Relaxed structures: P63/mmc Ti2AlC(0001) on C2/m ZnV2O6(10-1)

12 cells of Ti2AlC(0001) on 3 of ZnV2O6(10-1), with [1-210] along [101]; the film is strained by −0.8% and −2.0% in the plane and +0.8% along its normal. The learned potential PET-MAD placed the film on the substrate, for up to three pairs of terminations. DFT then relaxed up to 6 Å on each side of the interface, with the rest of the substrate held and the rest of the film rigid, and the same atoms of each slab alone.

The interface (24 Al, 24 C, 108 O, 48 Ti, 36 V and 18 Zn atoms), relaxed in r2SCAN+rVV10:
258
Lattice="0 8.9763 0 -10.4864 0 0 0 0 43.2" pbc="T T F"
O -8.702 5.867 6.553
O -5.207 5.867 6.553
O -1.711 5.867 6.553
O -6.995 3.946 6.689
O -3.499 3.946 6.689
O -0.004 3.946 6.689
O -8.684 8.535 7.078
O -5.189 8.535 7.078
O -1.693 8.535 7.078
V -8.86 3.993 7.227
V -5.365 3.993 7.227
V -1.869 3.993 7.227
O -8.724 2.174 7.338
O -5.229 2.174 7.338
O -1.733 2.174 7.338
Zn -6.993 1.221 7.598
Zn -3.498 1.221 7.598
Zn -0.002 1.221 7.598
V -8.709 7.045 7.758
V -5.214 7.045 7.758
V -1.718 7.045 7.758
O -10.466 6.848 8.352
O -6.971 6.848 8.352
O -3.476 6.848 8.352
O -8.839 4.513 8.782
O -5.344 4.513 8.782
O -1.848 4.513 8.782
O -10.474 0.497 9.424
O -6.979 0.497 9.424
O -3.483 0.497 9.424
O -8.729 7.346 9.835
O -5.234 7.346 9.835
O -1.738 7.346 9.835
O -7.01 2.957 10.363
O -3.515 2.957 10.363
O -0.019 2.957 10.363
V -10.482 7.144 10.387
V -6.987 7.144 10.387
V -3.491 7.144 10.387
Zn -8.734 4.259 10.673
Zn -5.239 4.259 10.673
Zn -1.743 4.259 10.673
V -6.994 1.376 10.858
V -3.499 1.376 10.858
V -0.004 1.376 10.858
O -6.996 5.575 10.932
O -3.5 5.575 10.932
O -0.005 5.575 10.932
O -8.741 1.195 11.406
O -5.246 1.195 11.406
O -1.75 1.195 11.406
O -6.991 8.098 11.792
O -3.496 8.098 11.792
O 0 8.098 11.792
O -8.739 3.813 12.543
O -5.243 3.813 12.543
O -1.748 3.813 12.543
O -6.991 1.74 12.922
O -3.496 1.74 12.922
O 0 1.74 12.922
O -8.739 6.361 13.4
O -5.243 6.361 13.4
O -1.748 6.361 13.4
V -8.739 1.586 13.475
V -5.243 1.586 13.475
V -1.748 1.586 13.475
Zn -6.991 7.67 13.704
Zn -3.496 7.67 13.704
Zn 0 7.67 13.704
V -8.739 4.777 13.934
V -5.243 4.777 13.934
V -1.748 4.777 13.934
O -8.739 0.002 14.009
O -5.243 0.002 14.009
O -1.748 0.002 14.009
O -6.991 4.623 14.487
O -3.496 4.623 14.487
O 0 4.623 14.487
O -8.739 2.55 14.867
O -5.243 2.55 14.867
O -1.748 2.55 14.867
O -6.991 7.241 15.617
O -3.496 7.241 15.617
O 0 7.241 15.617
O -8.739 5.168 15.997
O -5.243 5.168 15.997
O -1.748 5.168 15.997
O -6.991 0.812 16.475
O -3.496 0.812 16.475
O 0 0.812 16.475
V -6.991 5.014 16.55
V -3.496 5.014 16.55
V 0 5.014 16.55
Zn -8.739 2.121 16.779
Zn -5.243 2.121 16.779
Zn -1.748 2.121 16.779
V -6.991 8.204 17.009
V -3.496 8.204 17.009
V 0 8.204 17.009
O -6.991 3.43 17.084
O -3.496 3.43 17.084
O 0 3.43 17.084
O -8.739 8.051 17.562
O -5.243 8.051 17.562
O -1.748 8.051 17.562
O -6.991 5.977 17.942
O -3.496 5.977 17.942
O 0 5.977 17.942
O -8.739 1.692 18.692
O -5.243 1.692 18.692
O -1.748 1.692 18.692
O -10.422 8.45 19.155
V -8.744 0.102 19.319
O -7.078 8.505 19.266
O -3.445 8.776 19.348
O -1.917 4.265 19.471
V -5.237 8.448 19.488
O -5.062 4.242 19.599
V -1.731 8.363 19.61
O -9.247 4.344 19.68
Zn -3.533 5.53 19.833
Zn -0.305 5.527 19.803
Zn -6.59 5.554 19.77
V -1.934 2.693 20.02
V -5.293 2.608 20.126
O -1.839 6.75 20.114
O -5.161 6.894 20.164
O -7.066 2.82 20.337
V -8.903 2.872 20.376
O -8.793 0.937 21.048
O -5.576 0.589 21.062
O -3.372 2.296 21.053
O -0.511 2.675 21.082
O -1.211 8.966 21.323
O -8.364 7.529 21.531
O -7.385 5.228 21.559
O -3.321 4.985 21.746
O -0.103 5.776 21.906
O -3.337 7.831 21.889
Zn -7.205 0.134 21.993
O -5.39 3.187 22.063
V -7.223 3.578 22.077
Zn -4 0.634 22.169
Zn -10.351 0.984 22.207
O -9.084 3.342 22.194
V -0.28 4.029 22.546
V -8.73 6.341 22.595
V -1.674 7.532 22.579
V -3.694 3.478 22.758
V -3.574 6.374 22.956
O -1.822 3.282 23.683
O -7.196 0.12 23.939
O -4.359 1.607 23.863
O -9.859 7.481 23.922
O -9.878 1.524 23.99
O -7.186 3.136 23.969
O -4.514 4.725 24.006
O -7.382 6.105 23.975
O -1.94 6.091 24.005
O -4.635 7.553 24.035
O -1.887 8.935 23.967
O -9.817 4.663 24.091
Ti -5.471 0.085 25.117
Ti -8.082 1.587 25.108
Ti -5.457 3.097 25.127
Ti -0.187 0.075 25.18
Ti -2.804 1.538 25.157
Ti -0.204 3.071 25.18
Ti -8.094 4.575 25.203
Ti -2.794 4.584 25.212
Ti -5.503 6.084 25.191
Ti -0.207 6.09 25.243
Ti -8.102 7.597 25.154
Ti -2.821 7.592 25.23
C -6.326 1.598 26.32
C -3.693 3.072 26.343
C -8.944 0.105 26.373
C -3.71 0.11 26.378
C -1.076 1.57 26.368
C -8.956 3.074 26.376
C -6.332 4.573 26.377
C -1.072 4.572 26.421
C -8.957 6.087 26.419
C -3.721 6.082 26.424
C -6.341 7.592 26.362
C -1.081 7.573 26.436
Ti -7.203 0.115 27.507
Ti -1.962 0.103 27.545
Ti -9.822 1.587 27.53
Ti -4.587 1.597 27.496
Ti -7.205 3.074 27.509
Ti -1.962 3.064 27.523
Ti -4.585 4.561 27.523
Ti -7.203 6.084 27.534
Ti -4.594 7.584 27.528
Ti -9.823 4.572 27.564
Ti -1.972 6.059 27.559
Ti -9.816 7.586 27.551
Al -5.469 0.092 29.794
Al -0.226 0.092 29.794
Al -8.091 1.588 29.794
Al -2.848 1.588 29.794
Al -5.469 3.084 29.794
Al -0.226 3.084 29.794
Al -8.091 4.58 29.794
Al -2.848 4.58 29.794
Al -5.469 6.076 29.794
Al -0.226 6.076 29.794
Al -8.091 7.572 29.794
Al -2.848 7.572 29.794
Ti -7.212 0.089 32.053
Ti -1.969 0.089 32.053
Ti -9.834 1.585 32.053
Ti -4.59 1.585 32.053
Ti -7.212 3.081 32.053
Ti -1.969 3.081 32.053
Ti -9.834 4.577 32.053
Ti -4.59 4.577 32.053
Ti -7.212 6.074 32.053
Ti -1.969 6.074 32.053
Ti -9.834 7.57 32.053
Ti -4.59 7.57 32.053
C -8.958 0.088 33.211
C -3.715 0.088 33.211
C -6.337 1.584 33.211
C -1.093 1.584 33.211
C -8.958 3.08 33.211
C -3.715 3.08 33.211
C -6.337 4.576 33.211
C -1.093 4.576 33.211
C -8.958 6.072 33.211
C -3.715 6.072 33.211
C -6.337 7.568 33.211
C -1.093 7.568 33.211
Ti -5.461 0.089 34.383
Ti -0.218 0.089 34.383
Ti -8.083 1.585 34.383
Ti -2.84 1.585 34.383
Ti -5.461 3.081 34.383
Ti -0.218 3.081 34.383
Ti -8.083 4.577 34.383
Ti -2.84 4.577 34.383
Ti -5.461 6.073 34.383
Ti -0.218 6.073 34.383
Ti -8.083 7.569 34.383
Ti -2.84 7.569 34.383
Al -7.194 0.088 36.631
Al -1.951 0.088 36.631
Al -9.816 1.584 36.631
Al -4.573 1.584 36.631
Al -7.194 3.08 36.631
Al -1.951 3.08 36.631
Al -9.816 4.576 36.631
Al -4.573 4.576 36.631
Al -7.194 6.072 36.631
Al -1.951 6.072 36.631
Al -9.816 7.568 36.631
Al -4.573 7.568 36.631

The strained slab of P63/mmc Ti2AlC(0001) alone (24 Al, 24 C and 48 Ti atoms), relaxed in r2SCAN+rVV10:
96
Lattice="0 8.9763 0 -10.4864 0 0 0 0 25.6" pbc="T T F"
Ti -8.202 1.27 7.087
Ti -2.959 1.27 7.087
Ti -5.581 2.766 7.087
Ti -0.337 2.767 7.087
Ti -8.202 4.262 7.087
Ti -2.959 4.263 7.087
Ti -5.58 5.759 7.087
Ti -0.337 5.758 7.087
Ti -8.202 7.255 7.087
Ti -2.959 7.255 7.087
Ti -5.581 8.751 7.087
Ti -0.337 8.751 7.087
C -6.453 1.27 8.225
C -1.21 1.27 8.225
C -9.075 2.767 8.225
C -3.832 2.767 8.225
C -6.453 4.263 8.225
C -1.21 4.263 8.225
C -9.075 5.759 8.225
C -3.832 5.759 8.225
C -6.453 7.255 8.226
C -1.21 7.255 8.225
C -9.075 8.751 8.225
C -3.832 8.751 8.225
Ti -9.948 1.27 9.404
Ti -4.705 1.27 9.404
Ti -7.327 2.767 9.404
Ti -2.083 2.767 9.404
Ti -9.948 4.263 9.404
Ti -4.705 4.263 9.404
Ti -7.327 5.759 9.404
Ti -2.083 5.759 9.404
Ti -9.948 7.255 9.404
Ti -4.705 7.255 9.404
Ti -7.327 8.751 9.404
Ti -2.083 8.751 9.404
Al -8.214 1.271 11.68
Al -2.971 1.271 11.68
Al -5.592 2.767 11.68
Al -0.349 2.767 11.68
Al -8.214 4.263 11.68
Al -2.971 4.263 11.68
Al -5.592 5.759 11.68
Al -0.349 5.759 11.68
Al -8.214 7.255 11.68
Al -2.971 7.255 11.68
Al -5.592 8.752 11.68
Al -0.349 8.752 11.68
Ti -9.957 1.268 13.939
Ti -4.713 1.268 13.939
Ti -7.335 2.764 13.939
Ti -2.092 2.764 13.939
Ti -9.957 4.261 13.939
Ti -4.713 4.261 13.939
Ti -7.335 5.756 13.939
Ti -2.092 5.756 13.939
Ti -9.957 7.253 13.939
Ti -4.713 7.253 13.939
Ti -7.335 8.749 13.939
Ti -2.092 8.749 13.939
C -6.46 1.267 15.097
C -1.216 1.267 15.097
C -9.081 2.763 15.097
C -3.838 2.763 15.097
C -6.46 4.259 15.097
C -1.216 4.259 15.097
C -9.081 5.755 15.097
C -3.838 5.755 15.097
C -6.46 7.251 15.097
C -1.216 7.251 15.097
C -9.081 8.747 15.097
C -3.838 8.747 15.097
Ti -8.206 1.268 16.269
Ti -2.963 1.268 16.269
Ti -5.584 2.764 16.269
Ti -0.341 2.764 16.269
Ti -8.206 4.26 16.269
Ti -2.963 4.26 16.269
Ti -5.584 5.756 16.269
Ti -0.341 5.756 16.269
Ti -8.206 7.252 16.269
Ti -2.963 7.252 16.269
Ti -5.584 8.748 16.269
Ti -0.341 8.748 16.269
Al -9.939 1.267 18.517
Al -4.696 1.267 18.517
Al -7.317 2.763 18.517
Al -2.074 2.763 18.517
Al -9.939 4.259 18.517
Al -4.696 4.259 18.517
Al -7.317 5.755 18.517
Al -2.074 5.755 18.517
Al -9.939 7.251 18.517
Al -4.696 7.251 18.517
Al -7.317 8.747 18.517
Al -2.074 8.747 18.517
